Relaxed structures from a DFT study of Cu at the coincidence interface of Rh(111) with Ta-terminated WC-type TaN(0001)

They can include metastable forms and reference structures, such as a clean host or a free molecule. Learned potentials proposed many of the starting structures, and made any amorphous part.

A periodic cell (CuN39Rh95Ta52), relaxed in r2SCAN with the first 42 atoms held:
187
Lattice="10.7495 0 0 -5.3747 9.3093 0 -5.3747 3.1031 24.1894" pbc="T T T"
Rh 2.995 0.157 0.047
Rh 0.379 0.377 0.047
Rh -3.879 7.311 0.047
N 0.799 2.875 20.367
N 3.673 3.554 20.371
N -4.192 4.278 20.402
N -1.276 5.026 20.371
N 1.623 5.718 20.35
N -6.252 6.426 20.367
N -3.349 7.147 20.393
N -0.427 7.853 20.367
N 2.473 8.575 20.371
N -5.403 9.31 20.393
N -2.502 10.007 20.393
N 0.404 10.711 20.402
N -7.465 11.475 20.402
Ta 0.372 4.586 21.834
Ta 3.23 5.201 21.834
Ta 1.268 7.368 21.834
Ta -3.751 8.821 21.839
Ta 5.277 3.033 21.867
Ta -2.529 3.896 21.867
Ta -4.65 5.93 21.858
Ta -1.665 6.715 21.858
Ta -6.618 8.068 21.858
Ta -0.798 9.489 21.858
Ta -8.628 10.225 21.867
Ta -5.806 11.045 21.858
Ta -2.97 11.681 21.858
Rh 0.361 3.271 24.041
Rh 3.103 3.512 24.026
Rh -1.027 5.54 24.026
Rh 1.623 5.718 23.971
Rh -6.376 5.848 24.041
Rh 0.135 8.035 24.041
Rh -7.955 8.103 24.026
Rh -5.049 8.054 24.039
Rh -2.438 8.081 24.039
Rh -3.767 10.329 24.039
Rh -3.614 5.725 24.094
Rh -6.501 10.251 24.094
Rh -1.139 10.488 24.094
Rh 5.685 1.819 2.137
Rh 8.35 1.879 2.132
Rh 4.309 4.125 2.133
Rh -1.099 4.195 2.14
Rh 1.641 4.165 2.129
Rh 6.965 4.156 2.134
Rh 0.275 6.491 2.13
Rh 2.966 6.507 2.122
Rh 1.667 8.842 2.132
Rh 3.006 1.798 2.17
Rh 0.291 1.897 2.177
Rh -2.463 6.489 2.171
Rh 5.603 6.475 2.179
Rh -3.749 8.826 2.245
Rh -1.018 8.789 2.179
Rh 4.333 8.877 2.17
Rh -1.056 1.084 4.347
Rh 7.013 1.063 4.326
Rh -2.406 3.41 4.324
Rh 0.288 3.418 4.338
Rh 2.962 3.395 4.34
Rh 5.644 3.383 4.329
Rh -3.768 5.719 4.349
Rh -1.056 5.729 4.339
Rh 1.626 5.722 4.324
Rh 4.291 5.713 4.34
Rh 0.3 8.036 4.34
Rh 2.973 8.044 4.338
Rh 1.629 1.078 4.378
Rh 4.326 1.055 4.351
Rh -5.104 8.047 4.376
Rh -2.398 8.043 4.379
Rh -1.068 2.62 6.512
Rh 1.611 2.635 6.545
Rh 4.302 2.632 6.527
Rh 7 2.621 6.491
Rh 5.659 4.94 6.519
Rh -2.383 4.953 6.51
Rh 4.307 7.249 6.545
Rh -3.739 7.272 6.542
Rh -1.038 7.285 6.543
Rh 1.624 7.265 6.549
Rh -5.102 9.594 6.539
Rh -2.402 9.617 6.547
Rh 0.286 9.608 6.521
Rh 2.96 9.581 6.512
Rh 2.961 4.947 6.552
Rh 0.292 4.953 6.551
Cu 5.61 1.892 8.642
Rh 0.252 1.802 8.734
Rh 8.335 1.791 8.651
Rh 2.914 1.856 8.718
Rh -1.038 4.141 8.709
Rh -3.695 4.195 8.659
Rh 4.316 4.215 8.717
Rh -5.042 6.496 8.74
Rh -2.369 6.523 8.717
Rh -3.749 8.828 8.727
Rh 1.598 8.81 8.709
Rh 4.314 8.785 8.718
Rh -1.084 8.873 8.734
Rh 1.631 4.167 8.768
Rh 0.273 6.5 8.765
Rh 2.968 6.505 8.77
Rh -2.377 3.293 10.821
Rh 5.722 3.483 10.806
Rh 1.479 10.43 10.786
Rh 0.346 3.322 11.017
Rh 3.066 3.528 11.036
Rh -0.998 5.588 11.025
Rh -3.611 5.702 10.972
Rh 4.337 5.843 11.034
Rh -5.06 8.032 11.011
Rh -2.402 8.101 11.021
Rh 0.18 8.05 11.016
Rh 2.803 8.083 11.04
Rh -6.542 10.276 10.965
Rh -3.796 10.363 11.022
Rh -1.096 10.525 10.955
Rh 1.624 5.73 11.117
Ta -0.438 1.731 13.203
Ta 2.407 2.371 13.207
Ta 5.284 3.032 13.188
Ta -2.528 3.887 13.195
Ta 0.366 4.584 13.242
Ta 3.229 5.196 13.244
Ta -4.647 5.929 13.204
Ta -1.675 6.712 13.206
Ta 1.263 7.373 13.243
Ta 4.13 8.068 13.207
Ta -3.757 8.821 13.206
Ta -0.816 9.498 13.2
Ta 2.112 10.221 13.172
N -2.092 2.157 14.659
N 0.798 2.873 14.697
N 3.675 3.553 14.695
N -4.192 4.281 14.662
N -1.278 5.024 14.696
N 1.621 5.719 14.72
N 4.496 6.427 14.699
N -3.351 7.147 14.665
N -0.432 7.855 14.695
N 2.468 8.578 14.691
N -5.405 9.309 14.665
N -2.507 10.007 14.665
N 0.396 10.709 14.659
Ta 2.451 2.37 16.094
Ta 5.343 3.083 16.085
Ta -2.52 3.812 16.087
Ta 0.377 4.528 16.106
Ta 3.274 5.235 16.106
Ta -4.588 5.953 16.091
Ta -1.692 6.674 16.094
Ta 1.213 7.391 16.105
Ta -6.644 8.11 16.093
Ta -3.754 8.821 16.086
Ta -0.852 9.531 16.09
Ta 2.042 10.257 16.082
Ta -5.82 10.978 16.09
N 0.795 2.853 17.532
N 3.693 3.558 17.532
N -4.172 4.281 17.531
N -1.284 5.004 17.532
N 1.622 5.718 17.534
N -6.232 6.435 17.532
N -3.346 7.15 17.53
N -0.446 7.867 17.532
N 2.457 8.592 17.531
N -5.404 9.304 17.53
N -2.509 10.009 17.53
N 0.388 10.727 17.53
N -7.474 11.453 17.53
Ta 5.343 3.083 18.976
Ta -2.52 3.813 18.976
Ta 0.378 4.529 18.963
Ta 3.275 5.235 18.963
Ta -4.588 5.953 18.972
Ta -1.691 6.674 18.97
Ta 1.215 7.391 18.963
Ta -6.642 8.11 18.969
Ta -3.752 8.821 18.97
Ta -0.851 9.531 18.971
Ta -8.705 10.257 18.975
Ta -5.818 10.979 18.971
Ta -2.923 11.679 18.97

A periodic cell (CuN39Rh95Ta52), relaxed in r2SCAN with the first 42 atoms held:
187
Lattice="10.7495 0 0 -5.3747 9.3093 0 -5.3747 3.1031 24.1894" pbc="T T T"
Rh 2.995 0.157 0.047
Rh 0.379 0.377 0.047
Rh -3.879 7.311 0.047
N 0.799 2.875 20.367
N 3.673 3.554 20.371
N -4.192 4.278 20.402
N -1.276 5.026 20.371
N 1.623 5.718 20.35
N -6.252 6.426 20.367
N -3.349 7.147 20.393
N -0.427 7.853 20.367
N 2.473 8.575 20.371
N -5.403 9.31 20.393
N -2.502 10.007 20.393
N 0.404 10.711 20.402
N -7.465 11.475 20.402
Ta 0.372 4.586 21.834
Ta 3.23 5.201 21.834
Ta 1.268 7.368 21.834
Ta -3.751 8.821 21.839
Ta 5.277 3.033 21.867
Ta -2.529 3.896 21.867
Ta -4.65 5.93 21.858
Ta -1.665 6.715 21.858
Ta -6.618 8.068 21.858
Ta -0.798 9.489 21.858
Ta -8.628 10.225 21.867
Ta -5.806 11.045 21.858
Ta -2.97 11.681 21.858
Rh 0.361 3.271 24.041
Rh 3.103 3.512 24.026
Rh -1.027 5.54 24.026
Rh 1.623 5.718 23.971
Rh -6.376 5.848 24.041
Rh 0.135 8.035 24.041
Rh -7.955 8.103 24.026
Rh -5.049 8.054 24.039
Rh -2.438 8.081 24.039
Rh -3.767 10.329 24.039
Rh -3.614 5.725 24.094
Rh -6.501 10.251 24.094
Rh -1.139 10.488 24.094
Rh 5.682 1.814 2.131
Rh 8.346 1.873 2.132
Rh 4.303 4.121 2.132
Rh -1.096 4.188 2.143
Rh 1.632 4.164 2.121
Rh 6.961 4.15 2.14
Rh 0.272 6.483 2.121
Rh 2.961 6.503 2.123
Rh 1.663 8.837 2.133
Rh 3 1.794 2.172
Rh 0.286 1.893 2.178
Rh -2.464 6.488 2.177
Rh 5.597 6.472 2.178
Rh -3.755 8.822 2.244
Rh -1.02 8.783 2.177
Rh 4.329 8.873 2.17
Rh 4.315 1.047 4.345
Rh -1.063 1.077 4.35
Rh 7.005 1.054 4.326
Rh -2.413 3.401 4.328
Rh 0.279 3.412 4.34
Rh 2.955 3.386 4.338
Rh 5.636 3.38 4.324
Rh -3.774 5.711 4.346
Rh -1.062 5.721 4.34
Rh 1.619 5.714 4.325
Rh 4.281 5.707 4.339
Rh 0.293 8.028 4.338
Rh 2.965 8.037 4.338
Rh 1.623 1.073 4.379
Rh -5.111 8.04 4.378
Rh -2.404 8.032 4.373
Rh -1.072 2.608 6.518
Rh 4.284 2.623 6.514
Rh 6.988 2.614 6.486
Rh -2.391 4.947 6.515
Rh 5.652 4.936 6.51
Rh 4.297 7.243 6.544
Rh -3.746 7.265 6.536
Rh -1.053 7.276 6.542
Rh -5.106 9.588 6.544
Rh -2.417 9.608 6.541
Rh 0.264 9.6 6.518
Rh 2.952 9.57 6.513
Rh 1.606 2.62 6.556
Rh 0.28 4.939 6.552
Rh 2.948 4.936 6.552
Rh 1.613 7.255 6.552
Rh 0.226 1.788 8.731
Rh 8.308 1.78 8.665
Cu 2.908 1.873 8.732
Rh 5.607 1.876 8.654
Rh -1.046 4.127 8.715
Rh 4.315 4.204 8.707
Rh 7.038 4.176 8.656
Rh -2.387 6.517 8.714
Rh 5.697 6.493 8.732
Rh -3.765 8.821 8.722
Rh 1.571 8.812 8.717
Rh 4.3 8.777 8.717
Rh -1.103 8.869 8.732
Rh 1.617 4.164 8.771
Rh 0.26 6.49 8.77
Rh 2.956 6.496 8.769
Rh -2.386 3.274 10.824
Rh 5.706 3.474 10.815
Rh 1.468 10.378 10.842
Rh 0.343 3.302 11.022
Rh 3.049 3.528 11.03
Rh -1.01 5.561 11.034
Rh -3.62 5.681 10.962
Rh 4.337 5.818 11.018
Rh -5.074 8.017 11.016
Rh 0.153 8.012 11.031
Rh -2.42 8.092 11.005
Rh 2.794 8.056 11.026
Rh -6.559 10.255 10.975
Rh -3.807 10.343 11.011
Rh -1.165 10.515 10.952
Rh 1.611 5.72 11.119
Ta -0.427 1.73 13.202
Ta 2.414 2.366 13.204
Ta 5.292 3.037 13.194
Ta -2.525 3.896 13.197
Ta 0.368 4.586 13.242
Ta 3.232 5.195 13.239
Ta -4.641 5.933 13.204
Ta -1.665 6.723 13.205
Ta 1.273 7.377 13.243
Ta 4.132 8.071 13.206
Ta -3.751 8.827 13.203
Ta -0.787 9.505 13.19
Ta 2.123 10.237 13.2
N -2.083 2.167 14.667
N 0.805 2.874 14.697
N 3.679 3.554 14.693
N -4.186 4.287 14.665
N -1.273 5.028 14.696
N 1.625 5.72 14.719
N 4.501 6.429 14.696
N -3.345 7.151 14.664
N -0.426 7.859 14.695
N 2.475 8.58 14.698
N -5.399 9.311 14.663
N -2.499 10.008 14.661
N 0.406 10.713 14.666
Ta 2.456 2.372 16.092
Ta 5.347 3.086 16.088
Ta -2.515 3.816 16.089
Ta 0.382 4.53 16.105
Ta 3.278 5.237 16.104
Ta -4.584 5.956 16.091
Ta -1.688 6.677 16.093
Ta 1.217 7.393 16.105
Ta -6.639 8.112 16.093
Ta -3.748 8.823 16.084
Ta -0.848 9.534 16.088
Ta 2.048 10.26 16.09
Ta -5.814 10.98 16.091
N 0.799 2.854 17.532
N 3.696 3.56 17.532
N -4.169 4.284 17.532
N -1.28 5.007 17.533
N 1.625 5.72 17.534
N -6.23 6.436 17.532
N -3.342 7.152 17.53
N -0.443 7.869 17.532
N 2.46 8.593 17.533
N -5.4 9.306 17.53
N -2.505 10.011 17.529
N 0.391 10.729 17.532
N -7.47 11.456 17.533
Ta 5.345 3.084 18.976
Ta -2.518 3.815 18.977
Ta 0.38 4.529 18.963
Ta 3.276 5.236 18.963
Ta -4.586 5.954 18.971
Ta -1.69 6.675 18.969
Ta 1.216 7.391 18.963
Ta -6.641 8.111 18.97
Ta -3.75 8.822 18.97
Ta -0.849 9.532 18.971
Ta -8.703 10.258 18.977
Ta -5.816 10.979 18.971
Ta -2.922 11.68 18.969

A periodic cell (CuN39Rh95Ta52), relaxed in r2SCAN with the first 42 atoms held:
187
Lattice="10.7495 0 0 -5.3747 9.3093 0 -5.3747 3.1031 24.1894" pbc="T T T"
Rh 2.995 0.157 0.047
Rh 0.379 0.377 0.047
Rh -3.879 7.311 0.047
N 0.799 2.875 20.367
N 3.673 3.554 20.371
N -4.192 4.278 20.402
N -1.276 5.026 20.371
N 1.623 5.718 20.35
N -6.252 6.426 20.367
N -3.349 7.147 20.393
N -0.427 7.853 20.367
N 2.473 8.575 20.371
N -5.403 9.31 20.393
N -2.502 10.007 20.393
N 0.404 10.711 20.402
N -7.465 11.475 20.402
Ta 0.372 4.586 21.834
Ta 3.23 5.201 21.834
Ta 1.268 7.368 21.834
Ta -3.751 8.821 21.839
Ta 5.277 3.033 21.867
Ta -2.529 3.896 21.867
Ta -4.65 5.93 21.858
Ta -1.665 6.715 21.858
Ta -6.618 8.068 21.858
Ta -0.798 9.489 21.858
Ta -8.628 10.225 21.867
Ta -5.806 11.045 21.858
Ta -2.97 11.681 21.858
Rh 0.361 3.271 24.041
Rh 3.103 3.512 24.026
Rh -1.027 5.54 24.026
Rh 1.623 5.718 23.971
Rh -6.376 5.848 24.041
Rh 0.135 8.035 24.041
Rh -7.955 8.103 24.026
Rh -5.049 8.054 24.039
Rh -2.438 8.081 24.039
Rh -3.767 10.329 24.039
Rh -3.614 5.725 24.094
Rh -6.501 10.251 24.094
Rh -1.139 10.488 24.094
Rh 5.687 1.809 2.131
Rh 8.351 1.871 2.132
Rh 4.31 4.115 2.131
Rh 6.967 4.147 2.134
Rh -1.098 4.188 2.135
Rh 1.636 4.163 2.129
Rh 0.275 6.478 2.122
Rh 2.967 6.498 2.122
Rh 1.668 8.832 2.135
Rh 3.008 1.787 2.176
Rh 0.289 1.888 2.186
Rh -2.461 6.479 2.17
Rh 5.604 6.466 2.179
Rh -3.748 8.814 2.244
Rh -1.016 8.777 2.177
Rh 4.335 8.867 2.169
Rh 4.326 1.039 4.345
Rh 7.016 1.044 4.323
Rh -1.053 1.072 4.344
Rh -2.404 3.396 4.327
Rh 0.29 3.407 4.34
Rh 2.964 3.381 4.336
Rh 5.648 3.371 4.326
Rh -3.763 5.705 4.347
Rh -1.055 5.716 4.342
Rh 1.628 5.71 4.33
Rh 4.293 5.698 4.339
Rh 0.304 8.022 4.339
Rh 2.974 8.03 4.336
Rh 1.631 1.064 4.378
Rh -5.101 8.03 4.378
Rh -2.394 8.026 4.379
Rh -1.062 2.595 6.514
Rh 1.609 2.617 6.547
Rh 4.298 2.612 6.512
Rh 7.004 2.595 6.488
Rh -2.379 4.937 6.518
Rh 5.664 4.926 6.515
Rh 4.306 7.234 6.543
Rh -3.734 7.254 6.54
Rh -5.101 9.578 6.536
Rh -2.401 9.595 6.54
Rh 0.29 9.587 6.525
Rh 2.967 9.562 6.506
Rh 0.293 4.935 6.554
Rh 2.96 4.931 6.55
Rh -1.028 7.268 6.552
Rh 1.633 7.251 6.553
Rh 0.253 1.772 8.734
Rh 2.936 1.841 8.714
Rh 8.326 1.759 8.652
Rh 5.615 1.874 8.656
Rh -1.037 4.111 8.72
Rh 4.331 4.182 8.714
Rh 7.06 4.156 8.665
Rh -2.367 6.5 8.723
Rh 5.713 6.47 8.733
Rh -3.75 8.803 8.723
Rh -1.083 8.849 8.739
Cu 1.588 8.766 8.695
Rh 4.32 8.754 8.708
Rh 1.631 4.149 8.767
Rh 0.276 6.468 8.775
Rh 2.986 6.468 8.762
Rh -2.366 3.232 10.848
Rh 5.738 3.442 10.829
Rh 1.51 10.305 10.782
Rh 0.355 3.29 11.026
Rh 3.063 3.497 11.026
Rh -1.009 5.537 11.042
Rh -3.609 5.659 10.967
Rh 4.357 5.782 11.021
Rh -5.06 7.994 11.017
Rh 0.159 7.984 11.045
Rh 2.809 8.034 10.991
Rh -2.41 8.068 11.012
Rh -6.541 10.225 10.963
Rh -3.788 10.336 11.011
Rh -1.1 10.485 10.961
Rh 1.62 5.704 11.12
Ta -0.448 1.739 13.199
Ta 2.396 2.37 13.207
Ta 5.271 3.048 13.198
Ta -2.534 3.906 13.2
Ta 0.365 4.586 13.244
Ta 3.23 5.2 13.244
Ta -4.647 5.941 13.204
Ta -1.664 6.724 13.205
Ta 1.27 7.378 13.242
Ta 4.112 8.078 13.192
Ta -3.763 8.824 13.203
Ta -0.809 9.506 13.207
Ta 2.1 10.259 13.178
N -2.093 2.173 14.663
N 0.794 2.876 14.697
N 3.667 3.559 14.699
N -4.196 4.291 14.666
N -1.279 5.03 14.699
N 1.619 5.724 14.72
N 4.493 6.435 14.694
N -3.352 7.155 14.664
N -0.43 7.86 14.697
N 2.466 8.591 14.689
N -5.409 9.314 14.659
N -2.51 10.011 14.666
N 0.392 10.72 14.665
Ta 2.447 2.374 16.095
Ta 5.339 3.09 16.09
Ta -2.522 3.82 16.09
Ta 0.376 4.533 16.106
Ta 3.272 5.241 16.106
Ta -4.591 5.96 16.091
Ta -1.693 6.679 16.094
Ta 1.212 7.397 16.105
Ta -6.646 8.116 16.089
Ta -3.756 8.826 16.085
Ta -0.854 9.537 16.092
Ta 2.041 10.264 16.084
Ta -5.822 10.983 16.089
N 0.794 2.856 17.532
N 3.691 3.562 17.533
N -4.173 4.286 17.533
N -1.285 5.009 17.534
N 1.621 5.722 17.535
N -6.234 6.439 17.531
N -3.347 7.154 17.53
N -0.447 7.871 17.532
N 2.456 8.596 17.531
N -5.405 9.308 17.528
N -2.51 10.013 17.53
N 0.387 10.731 17.532
N -7.476 11.457 17.531
Ta 5.342 3.085 18.977
Ta -2.52 3.816 18.977
Ta 0.377 4.531 18.964
Ta 3.274 5.237 18.963
Ta -4.588 5.956 18.971
Ta -1.692 6.676 18.97
Ta 1.214 7.393 18.963
Ta -6.643 8.112 18.968
Ta -3.753 8.823 18.97
Ta -0.851 9.533 18.972
Ta -8.706 10.259 18.976
Ta -5.819 10.98 18.971
Ta -2.924 11.681 18.97

A periodic cell (CuN39Rh95Ta52), relaxed in r2SCAN with the first 42 atoms held:
187
Lattice="10.7495 0 0 -5.3747 9.3093 0 -5.3747 3.1031 24.1894" pbc="T T T"
Rh 2.995 0.157 0.047
Rh 0.379 0.377 0.047
Rh -3.879 7.311 0.047
N 0.799 2.875 20.367
N 3.673 3.554 20.371
N -4.192 4.278 20.402
N -1.276 5.026 20.371
N 1.623 5.718 20.35
N -6.252 6.426 20.367
N -3.349 7.147 20.393
N -0.427 7.853 20.367
N 2.473 8.575 20.371
N -5.403 9.31 20.393
N -2.502 10.007 20.393
N 0.404 10.711 20.402
N -7.465 11.475 20.402
Ta 0.372 4.586 21.834
Ta 3.23 5.201 21.834
Ta 1.268 7.368 21.834
Ta -3.751 8.821 21.839
Ta 5.277 3.033 21.867
Ta -2.529 3.896 21.867
Ta -4.65 5.93 21.858
Ta -1.665 6.715 21.858
Ta -6.618 8.068 21.858
Ta -0.798 9.489 21.858
Ta -8.628 10.225 21.867
Ta -5.806 11.045 21.858
Ta -2.97 11.681 21.858
Rh 0.361 3.271 24.041
Rh 3.103 3.512 24.026
Rh -1.027 5.54 24.026
Rh 1.623 5.718 23.971
Rh -6.376 5.848 24.041
Rh 0.135 8.035 24.041
Rh -7.955 8.103 24.026
Rh -5.049 8.054 24.039
Rh -2.438 8.081 24.039
Rh -3.767 10.329 24.039
Rh -3.614 5.725 24.094
Rh -6.501 10.251 24.094
Rh -1.139 10.488 24.094
Rh 5.688 1.82 2.133
Rh 8.352 1.877 2.14
Rh 4.312 4.125 2.133
Rh -1.093 4.198 2.141
Rh 1.641 4.168 2.121
Rh 6.969 4.156 2.134
Rh 0.278 6.487 2.121
Rh 2.969 6.507 2.122
Rh 1.67 8.841 2.132
Rh 3.009 1.799 2.168
Rh 0.298 1.894 2.184
Rh -2.459 6.488 2.17
Rh 5.606 6.475 2.179
Rh -3.746 8.823 2.244
Rh -1.014 8.789 2.18
Rh 4.337 8.875 2.169
Rh -1.05 1.083 4.348
Rh 4.33 1.053 4.347
Rh 7.02 1.062 4.323
Rh -2.401 3.412 4.326
Rh 0.293 3.419 4.338
Rh 2.968 3.394 4.339
Rh 5.647 3.387 4.328
Rh -3.761 5.721 4.349
Rh -1.052 5.73 4.34
Rh 1.631 5.722 4.323
Rh 4.296 5.714 4.338
Rh 0.306 8.035 4.336
Rh 2.978 8.042 4.337
Rh 1.633 1.081 4.375
Rh -5.098 8.046 4.378
Rh -2.39 8.044 4.378
Rh -1.057 2.616 6.516
Rh 1.616 2.63 6.544
Rh 4.301 2.631 6.519
Rh 7.007 2.617 6.484
Rh 5.667 4.947 6.517
Rh -2.374 4.957 6.511
Rh 0.295 4.952 6.546
Rh -3.726 7.276 6.546
Rh -1.032 7.288 6.545
Rh 1.629 7.269 6.549
Rh 4.315 7.253 6.544
Rh -5.089 9.595 6.539
Rh -2.392 9.611 6.55
Rh 0.284 9.605 6.517
Rh 2.968 9.582 6.51
Rh 2.966 4.951 6.551
Rh 0.267 1.799 8.734
Rh 8.331 1.793 8.656
Rh 2.943 1.866 8.723
Rh 5.624 1.892 8.659
Rh -1.024 4.147 8.708
Rh -3.684 4.188 8.66
Rh 4.332 4.211 8.719
Rh -5.028 6.502 8.739
Rh -2.359 6.521 8.713
Rh -3.74 8.826 8.724
Rh 1.594 8.816 8.71
Rh 4.325 8.789 8.715
Cu -1.067 8.874 8.745
Rh 1.638 4.169 8.767
Rh 0.289 6.493 8.76
Rh 2.977 6.509 8.768
Rh -2.349 3.299 10.819
Rh 5.746 3.507 10.834
Rh 1.516 10.405 10.817
Rh 0.361 3.325 11.018
Rh 3.074 3.536 11.043
Rh -0.983 5.603 11.017
Rh -3.594 5.713 10.972
Rh 4.35 5.834 11.021
Rh -5.05 8.032 11.019
Rh -2.381 8.127 11.026
Rh 0.183 8.055 11.002
Rh 2.815 8.071 11.027
Rh -6.53 10.275 10.96
Rh -3.778 10.368 11.014
Rh -1.094 10.539 10.974
Rh 1.634 5.729 11.117
Ta -0.438 1.73 13.202
Ta 2.401 2.368 13.209
Ta 5.272 3.03 13.197
Ta -2.54 3.882 13.196
Ta 0.363 4.583 13.241
Ta 3.228 5.198 13.244
Ta -4.65 5.921 13.204
Ta -1.679 6.702 13.206
Ta 1.261 7.373 13.232
Ta 4.128 8.069 13.206
Ta -3.754 8.813 13.202
Ta -0.808 9.487 13.2
Ta 2.112 10.226 13.194
N -2.092 2.159 14.664
N 0.796 2.872 14.698
N 3.67 3.553 14.698
N -4.197 4.279 14.667
N -1.282 5.02 14.695
N 1.618 5.719 14.718
N 4.495 6.426 14.698
N -3.354 7.144 14.664
N -0.436 7.851 14.694
N 2.467 8.574 14.693
N -5.405 9.308 14.663
N -2.507 10.004 14.664
N 0.392 10.706 14.663
Ta 2.449 2.369 16.094
Ta 5.339 3.082 16.089
Ta -2.522 3.811 16.089
Ta 0.376 4.527 16.105
Ta 3.272 5.235 16.106
Ta -4.591 5.952 16.092
Ta -1.694 6.672 16.093
Ta 1.211 7.389 16.103
Ta -6.645 8.109 16.093
Ta -3.755 8.819 16.085
Ta -0.855 9.529 16.09
Ta 2.041 10.255 16.087
Ta -5.821 10.977 16.091
N 0.794 2.852 17.532
N 3.691 3.557 17.533
N -4.173 4.28 17.532
N -1.285 5.003 17.532
N 1.62 5.718 17.534
N -6.234 6.434 17.532
N -3.347 7.149 17.53
N -0.447 7.865 17.531
N 2.456 8.59 17.532
N -5.405 9.303 17.53
N -2.51 10.008 17.53
N 0.387 10.726 17.532
N -7.475 11.453 17.532
Ta 5.342 3.082 18.977
Ta -2.52 3.813 18.977
Ta 0.377 4.528 18.963
Ta 3.274 5.234 18.963
Ta -4.588 5.953 18.972
Ta -1.692 6.673 18.969
Ta 1.214 7.39 18.963
Ta -6.643 8.11 18.97
Ta -3.753 8.821 18.97
Ta -0.851 9.531 18.971
Ta -8.706 10.257 18.976
Ta -5.819 10.978 18.971
Ta -2.924 11.679 18.97
